Relaxed point defects in SnSi8Ge (I-4)

Each is one defect in a periodic cell, named by the atoms that it adds and removes. Nearby atoms may have rearranged, and its site needn't be the most stable one. Unless it was free, the lattice is the bulk crystal's, which may come from another functional.

One interstitial Sn atom (Ge5Si40Sn6, charge -2), relaxed in r2SCAN+rVV10:
51
Lattice="0 8.7839 -5.5637 8.7839 0 -5.5637 -4.3919 -4.3919 -8.3456" pbc="T T T"
Si 1.711 3.445 -16.652
Si 2.415 5.264 -15.378
Ge 4.413 0.011 -15.295
Si 0.931 1.803 -15.17
Si 2.627 0.811 -13.876
Si -0.875 2.644 -13.927
Sn 4.234 4.288 -13.814
Si 1.654 -1.044 -12.802
Si -1.917 0.951 -12.656
Ge -0.024 4.375 -12.484
Si 5.34 6.147 -12.372
Si 3.409 2.253 -12.163
Si 5.393 -2.202 -12.108
Si 3.168 -1.9 -11.27
Si 5.576 2.026 -11.273
Sn -0.055 0.014 -11.161
Si -3.539 1.767 -11.161
Si 3.531 7.019 -11.17
Si 1.736 3.493 -11.086
Si 7.116 5.368 -11.057
Si -1.723 5.319 -11.035
Ge 3.071 0.308 -10.417
Sn 5.567 -0.241 -10.175
Si -2.687 3.542 -9.862
Si 2.648 5.282 -9.866
Si 6.427 3.554 -9.8
Si -0.978 -1.818 -9.599
Si 0.762 1.951 -9.638
Si 7.872 7.034 -9.628
Si -0.738 6.831 -9.512
Si -0.975 2.842 -8.47
Si 0.809 -2.674 -8.362
Si -2.633 -0.79 -8.271
Si 2.339 0.875 -8.277
Si 7.971 2.611 -8.331
Sn 4.461 4.31 -8.344
Si 1.095 6.087 -8.336
Sn -4.21 -4.215 -8.147
Si 6.489 -1.04 -8.018
Si -1.699 1.083 -7.174
Si 1.826 -1.011 -7.041
Si 7.067 0.921 -6.954
Ge 0.025 4.426 -6.952
Si 1.879 7.869 -7.025
Si 3.382 2.456 -6.932
Si 5.197 1.629 -5.735
Si 1.741 3.469 -5.55
Sn 0.001 -0.026 -5.525
Ge 4.392 -0.028 -4.182
Si 0.984 1.829 -4.044
Si 2.679 0.882 -2.733

One interstitial Sn atom (Ge5Si40Sn6, charge -4), loosely relaxed in r2SCAN+rVV10:
51
Lattice="0 8.7839 -5.5637 8.7839 0 -5.5637 -4.3919 -4.3919 -8.3456" pbc="T T T"
Si 1.63 3.526 -16.734
Si 2.433 5.373 -15.505
Ge 4.331 0.011 -15.266
Si 0.952 1.863 -15.189
Sn 3.859 3.476 -14.578
Sn 6.027 4.929 -14.124
Si -0.86 2.672 -13.951
Si 2.574 0.809 -13.799
Si 1.837 -1.027 -12.564
Ge 0.069 4.471 -12.62
Si -1.864 1.089 -12.512
Si 5.389 -2.518 -12.358
Si 3.349 2.465 -12.289
Si 5.357 6.468 -12.211
Si 5.271 1.765 -11.159
Si 3.383 7.063 -11.19
Si 3.571 -1.736 -11.125
Sn 0.017 0.047 -11.107
Si 1.676 3.516 -11.067
Si -1.644 5.306 -11.113
Si 7.069 5.358 -11.082
Si -3.646 1.884 -10.953
Si -1.635 2.991 -10.624
Si 6.26 3.5 -9.888
Si 2.521 5.342 -9.853
Ge 4.448 0.014 -9.696
Si -0.972 -1.804 -9.618
Si -0.928 6.957 -9.583
Si 7.826 6.964 -9.594
Si 0.92 1.903 -9.54
Si 0.895 -2.572 -8.454
Si 7.907 2.704 -8.403
Sn 4.401 4.397 -8.353
Si 0.92 6.166 -8.36
Sn -4.351 -4.368 -8.313
Si -2.675 -0.863 -8.304
Si 2.702 0.94 -8.332
Si -0.944 2.781 -8.349
Si 6.183 -0.818 -8.237
Si 1.812 -0.871 -7.129
Si -1.879 1.013 -7.097
Si 6.988 1.015 -7.06
Si 1.89 7.883 -7.076
Ge 0.097 4.414 -6.881
Si 3.497 2.543 -6.813
Sn -0.01 0.082 -5.561
Si 5.301 1.713 -5.582
Si 1.896 3.589 -5.469
Ge 4.278 -0.008 -4.231
Si 0.96 1.948 -4.087
Si 2.623 0.957 -2.753

One interstitial Sn atom (Ge5Si40Sn6, charge -1, atomic moments summing to 0.4 μB), loosely relaxed in r2SCAN+rVV10:
51
Lattice="0 8.7839 -5.5637 8.7839 0 -5.5637 -4.3919 -4.3919 -8.3456" pbc="T T T"
Si 1.721 3.488 -16.652
Si 2.435 5.351 -15.42
Ge 4.396 0 -15.295
Si 0.929 1.842 -15.178
Si 2.626 0.861 -13.893
Si -0.875 2.653 -13.914
Sn 4.288 4.423 -13.909
Sn -4.274 4.438 -13.773
Si 1.697 -0.969 -12.746
Si -1.907 0.959 -12.639
Ge -0.011 4.391 -12.488
Si 3.407 2.499 -12.373
Si 5.384 -2.393 -12.256
Si 5.346 6.153 -12.322
Si 3.285 -1.808 -11.273
Si 5.393 1.924 -11.258
Sn -0.062 0.025 -11.128
Si -3.535 1.753 -11.143
Si 1.724 3.503 -11.079
Si 3.523 7.028 -11.15
Si -1.709 5.301 -11.034
Si 7.082 5.276 -11.027
Ge 3.138 0.533 -10.5
Sn 5.599 -0.463 -10.259
Si -2.638 3.511 -9.853
Si 2.631 5.288 -9.855
Si 6.347 3.448 -9.796
Si -0.973 -1.829 -9.599
Si 0.794 1.934 -9.598
Si 7.844 6.963 -9.603
Si -0.743 6.833 -9.503
Si 0.829 -2.65 -8.36
Si -0.982 2.772 -8.403
Si -2.65 -0.837 -8.288
Si 2.442 0.917 -8.26
Si 7.95 2.593 -8.33
Sn 4.449 4.338 -8.33
Si 1.074 6.061 -8.318
Si 6.461 -1.044 -7.995
Si 1.86 -0.98 -7.058
Si -1.772 1.012 -7.109
Si 7.031 0.928 -6.952
Si 1.886 7.843 -7.033
Si 3.406 2.503 -6.869
Ge 0.016 4.398 -6.926
Si 5.219 1.676 -5.669
Sn 0.023 -0.024 -5.523
Si 1.738 3.475 -5.514
Ge 4.389 -0.012 -4.172
Si 0.981 1.828 -4.025
Si 2.673 0.874 -2.72

One interstitial Ge atom (Ge6Si40Sn5, charge -2), relaxed in r2SCAN+rVV10:
51
Lattice="0 8.7839 -5.5637 8.7839 0 -5.5637 -4.3919 -4.3919 -8.3456" pbc="T T T"
Si 1.705 3.425 -16.648
Si 2.425 5.229 -15.361
Ge 4.405 0.024 -15.292
Si 0.931 1.786 -15.158
Si -0.883 2.638 -13.926
Si 2.632 0.81 -13.848
Sn 4.242 4.261 -13.779
Si 1.663 -1.054 -12.783
Si -1.912 0.941 -12.651
Ge -0.023 4.366 -12.479
Si 5.336 6.209 -12.443
Si 3.435 2.19 -12.09
Si 5.403 -2.101 -12.025
Si 3.161 -1.916 -11.245
Sn -0.061 -0.005 -11.153
Si -3.545 1.77 -11.167
Si 5.619 1.916 -11.212
Si 3.535 7.016 -11.179
Si 1.747 3.477 -11.077
Si 7.099 5.394 -11.106
Si -1.728 5.323 -11.036
Ge 5.592 -0.238 -10.253
Ge 3.229 0.267 -10.34
Si -2.691 3.545 -9.862
Si 2.645 5.286 -9.864
Si 6.419 3.567 -9.832
Si -0.984 -1.835 -9.589
Si 0.774 1.924 -9.641
Si 7.866 7.039 -9.646
Si -0.746 6.838 -9.523
Si -0.965 2.837 -8.487
Si 0.812 -2.687 -8.359
Si -2.636 -0.783 -8.273
Si 2.348 0.87 -8.268
Si 7.963 2.64 -8.344
Sn 4.459 4.302 -8.348
Si 1.085 6.102 -8.334
Si 6.402 -0.954 -8.182
Sn -4.24 -4.159 -8.138
Si -1.683 1.083 -7.194
Si 1.82 -1.016 -7.036
Si 7.041 0.93 -6.997
Ge 0.024 4.429 -6.966
Si 1.855 7.881 -7.004
Si 3.381 2.456 -6.921
Si 5.193 1.627 -5.723
Si 1.734 3.47 -5.552
Sn -0.009 -0.029 -5.533
Ge 4.385 -0.036 -4.175
Si 0.973 1.829 -4.047
Si 2.667 0.877 -2.73

One interstitial Ge atom (Ge6Si40Sn5, charge -1, atomic moments summing to 0.4 μB), loosely relaxed in r2SCAN+rVV10:
51
Lattice="0 8.7839 -5.5637 8.7839 0 -5.5637 -4.3919 -4.3919 -8.3456" pbc="T T T"
Si 1.722 3.48 -16.645
Si 2.451 5.324 -15.392
Ge 4.391 0.009 -15.292
Si 0.936 1.831 -15.164
Si 2.633 0.852 -13.866
Si -0.877 2.648 -13.914
Sn 4.289 4.375 -13.866
Si 1.728 -0.991 -12.721
Si -1.895 0.953 -12.628
Ge -0.007 4.382 -12.481
Si 5.338 6.206 -12.388
Si 3.437 2.433 -12.3
Si 5.381 -2.354 -12.229
Si 3.31 -1.806 -11.22
Si 5.444 1.833 -11.202
Si 3.527 7.024 -11.153
Sn -0.046 0.01 -11.124
Si -3.536 1.756 -11.147
Si 1.736 3.49 -11.066
Si 7.066 5.307 -11.072
Si -1.713 5.298 -11.038
Ge 5.614 -0.468 -10.375
Ge 3.249 0.491 -10.409
Si -2.641 3.512 -9.85
Si 6.339 3.47 -9.819
Si 2.622 5.296 -9.847
Si -0.971 -1.837 -9.595
Si 0.812 1.914 -9.595
Si 7.841 6.969 -9.615
Si -0.775 6.845 -9.516
Si 0.831 -2.658 -8.353
Si -0.969 2.769 -8.416
Si -2.648 -0.83 -8.294
Si 7.939 2.623 -8.341
Sn 4.443 4.339 -8.328
Si 1.049 6.085 -8.323
Sn -4.311 -4.314 -8.228
Si 6.339 -0.971 -8.177
Si 2.448 0.916 -8.227
Si -1.752 1.011 -7.125
Si 1.851 -0.985 -7.041
Si 6.99 0.925 -7.013
Si 1.875 7.857 -7.024
Ge 0.014 4.405 -6.937
Si 3.408 2.514 -6.848
Si 5.223 1.674 -5.659
Sn 0.008 -0.028 -5.523
Si 1.731 3.486 -5.512
Ge 4.387 -0.018 -4.168
Si 0.967 1.833 -4.029
Si 2.667 0.877 -2.725

One interstitial Si atom (Ge5Si41Sn5, charge -2), relaxed in r2SCAN+rVV10:
51
Lattice="0 8.7839 -5.5637 8.7839 0 -5.5637 -4.3919 -4.3919 -8.3456" pbc="T T T"
Si 1.704 3.417 -16.649
Si 2.426 5.217 -15.358
Ge 4.404 0.025 -15.289
Si 0.929 1.78 -15.156
Si -0.887 2.635 -13.93
Si 2.632 0.808 -13.842
Sn 4.244 4.253 -13.773
Si 1.669 -1.059 -12.778
Si -1.912 0.939 -12.649
Ge -0.024 4.361 -12.482
Si 5.332 6.219 -12.461
Si 3.444 2.176 -12.078
Si 5.429 -2.023 -11.961
Si 3.166 -1.927 -11.242
Sn -0.065 -0.013 -11.152
Si -3.549 1.77 -11.17
Si 5.63 1.88 -11.192
Si 3.534 7.014 -11.182
Si 1.749 3.469 -11.077
Si 7.094 5.399 -11.118
Si -1.727 5.322 -11.039
Si 5.585 -0.228 -10.254
Ge 3.272 0.252 -10.321
Si -2.692 3.545 -9.866
Si 2.64 5.285 -9.866
Si 6.418 3.569 -9.841
Si 7.865 7.043 -9.656
Si -0.988 -1.842 -9.587
Si 0.775 1.916 -9.643
Si -0.752 6.839 -9.527
Si -0.963 2.838 -8.492
Si 0.812 -2.692 -8.36
Sn 4.457 4.3 -8.351
Si -2.635 -0.782 -8.273
Si 2.351 0.869 -8.267
Si 7.96 2.647 -8.345
Si 1.081 6.108 -8.337
Si 6.378 -0.937 -8.223
Sn -4.239 -4.133 -8.129
Si -1.68 1.084 -7.201
Si 1.816 -1.017 -7.037
Si 7.037 0.931 -7.008
Ge 0.023 4.432 -6.972
Si 1.846 7.883 -7.001
Si 3.38 2.456 -6.918
Si 5.193 1.625 -5.722
Si 1.731 3.471 -5.553
Sn -0.012 -0.026 -5.536
Ge 4.383 -0.039 -4.175
Si 0.969 1.831 -4.047
Si 2.663 0.873 -2.731

One interstitial Si atom (Ge5Si41Sn5, charge -1, atomic moments summing to 0.4 μB), loosely relaxed in r2SCAN+rVV10:
51
Lattice="0 8.7839 -5.5637 8.7839 0 -5.5637 -4.3919 -4.3919 -8.3456" pbc="T T T"
Si 1.722 3.468 -16.649
Si 2.453 5.298 -15.379
Ge 4.391 0.013 -15.292
Si 0.936 1.824 -15.161
Si 2.633 0.843 -13.858
Si -0.883 2.645 -13.92
Sn 4.288 4.344 -13.845
Si 1.726 -1.004 -12.719
Si -1.898 0.952 -12.63
Ge -0.005 4.372 -12.484
Si 5.332 6.217 -12.416
Si 3.448 2.391 -12.262
Si 5.41 -2.262 -12.152
Si 3.296 -1.824 -11.209
Si -3.542 1.758 -11.154
Si 5.48 1.794 -11.179
Si 3.528 7.021 -11.159
Sn -0.049 0.004 -11.126
Si 1.74 3.484 -11.065
Si 7.063 5.324 -11.09
Si -1.705 5.292 -11.038
Si 5.593 -0.442 -10.375
Ge 3.281 0.458 -10.382
Si -2.646 3.512 -9.852
Si 6.343 3.482 -9.827
Si 2.618 5.297 -9.848
Si -0.973 -1.844 -9.597
Si 0.811 1.908 -9.598
Si 7.846 6.984 -9.633
Si -0.783 6.85 -9.525
Si 0.83 -2.666 -8.355
Si -0.965 2.777 -8.422
Si -2.644 -0.822 -8.299
Si 7.937 2.633 -8.343
Sn 4.442 4.337 -8.33
Si 1.045 6.099 -8.326
Sn -4.297 -4.259 -8.205
Si 6.312 -0.951 -8.233
Si 2.443 0.914 -8.222
Si -1.74 1.013 -7.14
Si 1.846 -0.991 -7.042
Si 6.992 0.922 -7.026
Si 1.862 7.866 -7.016
Ge 0.015 4.415 -6.944
Si 3.409 2.512 -6.847
Si 5.224 1.663 -5.664
Sn 0.002 -0.029 -5.529
Si 1.728 3.488 -5.518
Ge 4.384 -0.024 -4.167
Si 0.96 1.834 -4.035
Si 2.66 0.875 -2.729

One interstitial Ge atom (Ge11Si80Sn10, charge +2), relaxed in r2SCAN+rVV10:
101
Lattice="-8.7839 -8.7839 -5.5637 -13.1758 4.3919 -2.7819 8.7839 0 -11.1274" pbc="T T T"
Si -3.5 -7.033 -16.734
Si -7.046 -5.288 -16.665
Si -10.561 -3.58 -16.743
Si -11.331 -5.355 -15.42
Si -2.539 -5.325 -15.425
Si -6.232 -3.459 -15.434
Si -9.758 -1.93 -15.263
Si 0.918 -6.92 -15.197
Si -9.675 -6.138 -13.951
Si -0.898 -6.13 -13.946
Sn -13.179 -4.389 -13.919
Sn -4.392 -4.394 -13.905
Si -7.881 -2.696 -13.938
Si 0.878 -2.642 -13.949
Si -11.479 -0.915 -13.888
Si -2.65 -0.889 -13.874
Ge -8.777 0.008 -13.927
Si -6.091 0.91 -13.883
Si 1.838 -0.925 -12.661
Si -1.854 -7.834 -12.637
Si -6.861 -0.972 -12.559
Si -1.854 0.942 -12.646
Ge -17.564 -4.381 -12.512
Ge -8.798 -4.414 -12.505
Ge -0.011 -4.38 -12.539
Si 5.361 -2.457 -12.48
Si -5.328 -6.248 -12.399
Si -12.241 -2.556 -12.385
Si -3.436 -2.544 -12.402
Si -5.325 2.56 -12.389
Si -3.504 -7.044 -11.162
Si -14.074 -1.738 -11.168
Si 3.481 -1.684 -11.162
Si -3.503 1.726 -11.167
Si -15.828 -5.283 -11.103
Si -7.043 -5.292 -11.1
Si -10.531 -3.51 -11.093
Si -1.736 -3.502 -11.091
Si -5.218 -1.779 -11.083
Sn -0.004 0.014 -11.129
Si -7.041 3.518 -11.098
Sn -8.778 0.006 -10.975
Si -11.327 -5.334 -9.853
Si -2.539 -5.332 -9.864
Si -15.025 -3.46 -9.868
Si -6.254 -3.48 -9.84
Si 2.474 -3.42 -9.79
Ge -13.184 -0.019 -9.73
Ge -4.383 0.013 -9.723
Ge 4.407 0.026 -9.729
Si -7.839 -6.926 -9.605
Si -9.749 -1.899 -9.575
Si -0.952 -1.838 -9.628
Si -7.819 1.913 -9.571
Si 0.943 1.858 -9.617
Si -9.67 -6.118 -8.387
Si -16.675 -2.664 -8.396
Si -7.894 -2.659 -8.37
Si -9.68 2.668 -8.359
Si -6.129 -7.888 -8.312
Sn -13.181 -4.387 -8.348
Sn -4.387 -4.4 -8.342
Si 0.822 -2.613 -8.313
Si -11.45 -0.888 -8.296
Si -2.648 -0.886 -8.307
Si -6.122 0.904 -8.306
Si 2.648 0.898 -8.317
Si -10.634 -7.822 -7.082
Si -15.668 -0.965 -7.117
Si -6.941 -0.928 -7.091
Si 1.866 -0.92 -7.063
Si -10.635 0.94 -7.072
Si -1.85 0.941 -7.072
Ge -17.548 -4.414 -6.985
Ge -8.793 -4.397 -6.956
Si -14.113 -6.242 -6.838
Si -5.327 -6.249 -6.833
Si -12.237 -2.546 -6.83
Si -3.457 -2.538 -6.84
Si -5.326 2.549 -6.831
Si -7.053 -5.292 -5.553
Si -14.061 -1.741 -5.596
Si -5.29 -1.72 -5.625
Sn -8.785 0.002 -5.563
Sn 0.005 0.021 -5.562
Si -12.281 1.749 -5.599
Si -3.498 1.755 -5.609
Si -10.525 -3.5 -5.532
Si -1.743 -3.493 -5.544
Si -6.302 -3.421 -4.349
Si -11.317 3.457 -4.297
Ge -13.155 -0.008 -4.191
Ge -4.41 0.02 -4.207
Si -0.915 -1.857 -4.077
Si -9.732 -1.85 -4.058
Si -7.841 1.853 -4.061
Sn -4.402 -4.382 -2.941
Si -2.619 -0.812 -2.841
Si -6.129 0.903 -2.759
Si -9.673 2.642 -2.832
Sn -0.005 0.006 -0.023

One interstitial Si atom (Ge10Si81Sn10, charge +2), relaxed in r2SCAN+rVV10:
101
Lattice="-8.7839 -8.7839 -5.5637 -13.1758 4.3919 -2.7819 8.7839 0 -11.1274" pbc="T T T"
Si -3.498 -7.036 -16.729
Si -7.045 -5.286 -16.66
Si -10.549 -3.562 -16.727
Si -11.325 -5.348 -15.418
Si -2.538 -5.327 -15.419
Si -6.234 -3.455 -15.429
Si 0.923 -6.92 -15.191
Si -9.741 -1.897 -15.24
Si -9.671 -6.136 -13.949
Si -0.894 -6.131 -13.942
Sn -13.175 -4.391 -13.915
Sn -4.392 -4.393 -13.902
Si -7.883 -2.68 -13.935
Si 0.88 -2.643 -13.947
Si -11.464 -0.91 -13.885
Si -2.65 -0.889 -13.871
Si -8.764 0.004 -13.922
Si -6.102 0.904 -13.879
Si 1.844 -0.93 -12.657
Si -1.851 -7.836 -12.633
Si -6.887 -0.958 -12.572
Si -1.85 0.942 -12.643
Ge -17.561 -4.384 -12.51
Ge -8.795 -4.409 -12.505
Ge -0.006 -4.381 -12.536
Si 5.348 -2.491 -12.457
Si -5.326 -6.25 -12.399
Si -12.235 -2.555 -12.385
Si -3.44 -2.542 -12.398
Si -5.325 2.554 -12.386
Si -3.502 -7.044 -11.16
Si -14.069 -1.738 -11.168
Si 3.488 -1.701 -11.16
Si -3.497 1.729 -11.164
Si -15.825 -5.284 -11.099
Si -7.041 -5.292 -11.099
Si -10.53 -3.513 -11.09
Si -1.735 -3.501 -11.089
Si -5.23 -1.771 -11.089
Sn -0.001 0.009 -11.126
Si -7.038 3.516 -11.095
Sn -8.778 0.002 -10.983
Si -2.536 -5.332 -9.862
Si -15.021 -3.459 -9.866
Si -11.325 -5.339 -9.849
Si -6.253 -3.477 -9.84
Si 2.51 -3.438 -9.809
Ge -13.178 -0.019 -9.73
Ge -4.378 0.011 -9.723
Ge 4.408 0.019 -9.729
Si -7.838 -6.929 -9.606
Si -9.747 -1.901 -9.574
Si -0.941 -1.845 -9.623
Si -7.816 1.907 -9.571
Si 0.945 1.856 -9.615
Si -9.67 -6.126 -8.384
Si -16.672 -2.664 -8.394
Si -7.892 -2.661 -8.368
Si -9.678 2.664 -8.357
Si -6.128 -7.89 -8.311
Sn -13.179 -4.392 -8.345
Sn -4.386 -4.399 -8.34
Si 0.845 -2.626 -8.323
Si -11.447 -0.89 -8.294
Si -2.64 -0.889 -8.306
Si -6.118 0.9 -8.304
Si 2.65 0.894 -8.315
Si -10.634 -7.831 -7.076
Si -15.667 -0.964 -7.114
Si -6.939 -0.93 -7.087
Si 1.869 -0.927 -7.063
Si -10.635 0.938 -7.067
Si -1.847 0.941 -7.07
Ge -17.548 -4.41 -6.979
Ge -8.791 -4.401 -6.954
Si -14.111 -6.244 -6.831
Si -5.326 -6.25 -6.832
Si -12.234 -2.549 -6.828
Si -3.453 -2.538 -6.838
Si -5.322 2.546 -6.827
Si -14.058 -1.742 -5.595
Si -5.286 -1.722 -5.621
Sn -8.783 0 -5.559
Sn 0.007 0.014 -5.561
Si -12.282 1.748 -5.595
Si -3.495 1.749 -5.605
Si -7.05 -5.294 -5.549
Si -10.523 -3.503 -5.53
Si -1.739 -3.494 -5.543
Si -6.298 -3.423 -4.344
Si -11.316 3.456 -4.293
Ge -13.158 -0.008 -4.187
Ge -4.405 0.014 -4.198
Si -9.733 -1.851 -4.056
Si -0.917 -1.86 -4.071
Si -7.838 1.853 -4.056
Sn -4.398 -4.384 -2.927
Si -2.624 -0.83 -2.824
Si -6.125 0.901 -2.754
Si -9.671 2.644 -2.827
Sn -0.004 0.003 -0.015
